Relaxed surfaces of Cu5Ni2Sb4Sn4 (P-3m1)

Miller indices refer to the conventional cell with roughly a = 4.1 Å, c = 20.1 Å. A slab's termination, or an adsorbate's site, needn't be the most stable one. Unless it was free, the lattice is the bulk crystal's, which may come from another functional.

A (0001) slab (5 Cu, 2 Ni, 4 Sb and 4 Sn atoms), relaxed in r2SCAN:
15
Lattice="4.0597 0 0 -2.0299 3.5158 0 0 0 31.9605" pbc="T T F"
Sb 0 2.344 7.165
Cu 0 0 8.337
Sn 2.03 1.172 9.518
Cu 0 0 10.936
Sn 0 2.344 12.253
Ni 0 0 13.462
Sb 2.03 1.172 14.551
Cu 0 0 15.98
Sb 0 2.344 17.41
Ni 0 0 18.499
Sn 2.03 1.172 19.707
Cu 0 0 21.025
Sn 0 2.344 22.442
Cu 0 0 23.623
Sb 2.03 1.172 24.796

A (0001) slab with S added as an adsorbate (15 Cu, 6 Ni, 1 S, 12 Sb and 12 Sn atoms), relaxed in r2SCAN with the first 24 atoms held:
46
Lattice="0 7.0317 0 -6.0896 3.5158 0 0 0 31.9605" pbc="T T F"
Sb -4.06 2.344 5.915
Sb 0 2.344 5.915
Sb -2.03 5.86 5.915
Cu 0 0 7.087
Cu -2.03 3.516 7.087
Cu -4.06 7.032 7.087
Sn -2.03 1.172 8.268
Sn -4.06 4.688 8.268
Sn 0 4.688 8.268
Cu 0 0 9.686
Cu -2.03 3.516 9.686
Cu -4.06 7.032 9.686
Sn -4.06 2.344 11.003
Sn 0 2.344 11.003
Sn -2.03 5.86 11.003
Ni 0 0 12.212
Ni -2.03 3.516 12.212
Ni -4.06 7.032 12.212
Sb -2.03 1.172 13.301
Sb -4.06 4.688 13.301
Sb 0 4.688 13.301
Cu 0 0 14.73
Cu -2.03 3.516 14.73
Cu -4.06 7.032 14.73
Sb -0.003 2.339 16.129
Sb -2.023 5.863 16.122
Sb -4.066 9.375 16.129
Ni -2.031 3.52 17.237
Ni -4.057 7.028 17.237
Ni 0 0 17.265
Sn -4.064 4.685 18.437
Sn -0.003 4.683 18.446
Sn -2.035 8.203 18.446
Cu -6.075 3.524 19.827
Cu -2.04 3.477 19.755
Cu -4.098 7.043 19.755
Sn -2.089 5.826 21.009
Sn -0.068 2.338 21.154
Sn -4.099 9.32 21.154
Cu -2.089 3.542 22.31
Cu -4.066 6.967 22.31
Cu -0.161 6.939 22.356
Sb -2.136 1.274 23.578
Sb -6.054 8.06 23.578
Sb -3.444 5.043 23.954
S -5.531 3.838 24.445

A (0001) slab with S added as an adsorbate (15 Cu, 6 Ni, 1 S, 12 Sb and 12 Sn atoms), relaxed in r2SCAN with the first 24 atoms held:
46
Lattice="0 7.0317 0 -6.0896 3.5158 0 0 0 31.9605" pbc="T T F"
Sb -4.06 2.344 5.915
Sb 0 2.344 5.915
Sb -2.03 5.86 5.915
Cu 0 0 7.087
Cu -2.03 3.516 7.087
Cu -4.06 7.032 7.087
Sn -2.03 1.172 8.268
Sn -4.06 4.688 8.268
Sn 0 4.688 8.268
Cu 0 0 9.686
Cu -2.03 3.516 9.686
Cu -4.06 7.032 9.686
Sn -4.06 2.344 11.003
Sn 0 2.344 11.003
Sn -2.03 5.86 11.003
Ni 0 0 12.212
Ni -2.03 3.516 12.212
Ni -4.06 7.032 12.212
Sb -2.03 1.172 13.301
Sb -4.06 4.688 13.301
Sb 0 4.688 13.301
Cu 0 0 14.73
Cu -2.03 3.516 14.73
Cu -4.06 7.032 14.73
Sb -4.062 2.345 16.121
Sb -6.087 5.853 16.129
Sb -2.022 5.861 16.129
Ni -2.027 3.518 17.24
Ni -4.06 7.028 17.24
Ni -6.081 3.511 17.257
Sn -2.028 1.171 18.446
Sn -4.063 4.685 18.446
Sn 0.001 4.692 18.446
Cu -0.008 0.004 19.829
Cu -2.04 3.517 19.75
Cu -4.066 7.04 19.75
Sn -4.049 2.337 21.11
Sn -0.032 2.362 21.08
Sn -2.062 5.878 21.08
Cu -2.042 3.559 22.32
Cu -4.103 7.021 22.32
Cu -0.029 0.017 22.351
Sb -2.144 1.238 23.523
Sb -3.761 4.802 23.756
Sb -6.039 7.888 23.756
S -5.667 3.272 24.546

A (0001) slab with S added as an adsorbate (15 Cu, 6 Ni, 1 S, 12 Sb and 12 Sn atoms), relaxed in r2SCAN with the first 24 atoms held:
46
Lattice="0 7.0317 0 -6.0896 3.5158 0 0 0 31.9605" pbc="T T F"
Sb -4.06 2.344 5.915
Sb 0 2.344 5.915
Sb -2.03 5.86 5.915
Cu 0 0 7.087
Cu -2.03 3.516 7.087
Cu -4.06 7.032 7.087
Sn -2.03 1.172 8.268
Sn -4.06 4.688 8.268
Sn 0 4.688 8.268
Cu 0 0 9.686
Cu -2.03 3.516 9.686
Cu -4.06 7.032 9.686
Sn -4.06 2.344 11.003
Sn 0 2.344 11.003
Sn -2.03 5.86 11.003
Ni 0 0 12.212
Ni -2.03 3.516 12.212
Ni -4.06 7.032 12.212
Sb -2.03 1.172 13.301
Sb -4.06 4.688 13.301
Sb 0 4.688 13.301
Cu 0 0 14.73
Cu -2.03 3.516 14.73
Cu -4.06 7.032 14.73
Sb -0.004 2.346 16.129
Sb -2.026 5.862 16.129
Sb -4.06 9.371 16.129
Ni 0 0 17.242
Ni -2.03 3.516 17.242
Ni -4.06 7.031 17.242
Sn -4.06 4.688 18.43
Sn -2.03 1.172 18.454
Sn 0 4.688 18.454
Cu -6.064 3.53 19.771
Cu -2.055 3.53 19.771
Cu -4.06 7.002 19.771
Sn -0.044 2.369 21.136
Sn -1.986 5.885 21.136
Sn -4.06 9.324 21.136
Cu -6.083 3.52 22.348
Cu -2.037 3.52 22.348
Cu -4.06 7.024 22.348
Sb -2.03 1.172 23.518
Sb -4.06 4.688 23.521
Sb 0 4.688 23.518
S -4.06 4.688 25.77

A (0001) slab (15 Cu, 6 Ni, 12 Sb and 12 Sn atoms), relaxed in r2SCAN with the first 24 atoms held:
45
Lattice="0 7.0317 0 -6.0896 3.5158 0 0 0 31.9605" pbc="T T F"
Sb -4.06 2.344 5.915
Sb 0 2.344 5.915
Sb -2.03 5.86 5.915
Cu 0 0 7.087
Cu -2.03 3.516 7.087
Cu -4.06 7.032 7.087
Sn -2.03 1.172 8.268
Sn -4.06 4.688 8.268
Sn 0 4.688 8.268
Cu 0 0 9.686
Cu -2.03 3.516 9.686
Cu -4.06 7.032 9.686
Sn -4.06 2.344 11.003
Sn 0 2.344 11.003
Sn -2.03 5.86 11.003
Ni 0 0 12.212
Ni -2.03 3.516 12.212
Ni -4.06 7.032 12.212
Sb -2.03 1.172 13.301
Sb -4.06 4.688 13.301
Sb 0 4.688 13.301
Cu 0 0 14.73
Cu -2.03 3.516 14.73
Cu -4.06 7.032 14.73
Sb -4.059 2.344 16.128
Sb -6.089 5.86 16.128
Sb -2.029 5.86 16.129
Ni -6.088 3.516 17.235
Ni -2.029 3.516 17.235
Ni -4.059 7.032 17.235
Sn -2.028 1.173 18.458
Sn -4.058 4.689 18.459
Sn -6.087 8.205 18.458
Cu -6.086 3.518 19.761
Cu -2.027 3.518 19.761
Cu -4.057 7.033 19.761
Sn -4.057 2.345 21.189
Sn -6.087 5.862 21.189
Sn -2.027 5.862 21.189
Cu -2.027 3.518 22.35
Cu -4.057 7.034 22.35
Cu -6.086 3.518 22.35
Sb -2.027 1.173 23.507
Sb -4.056 4.69 23.508
Sb -6.087 8.206 23.507
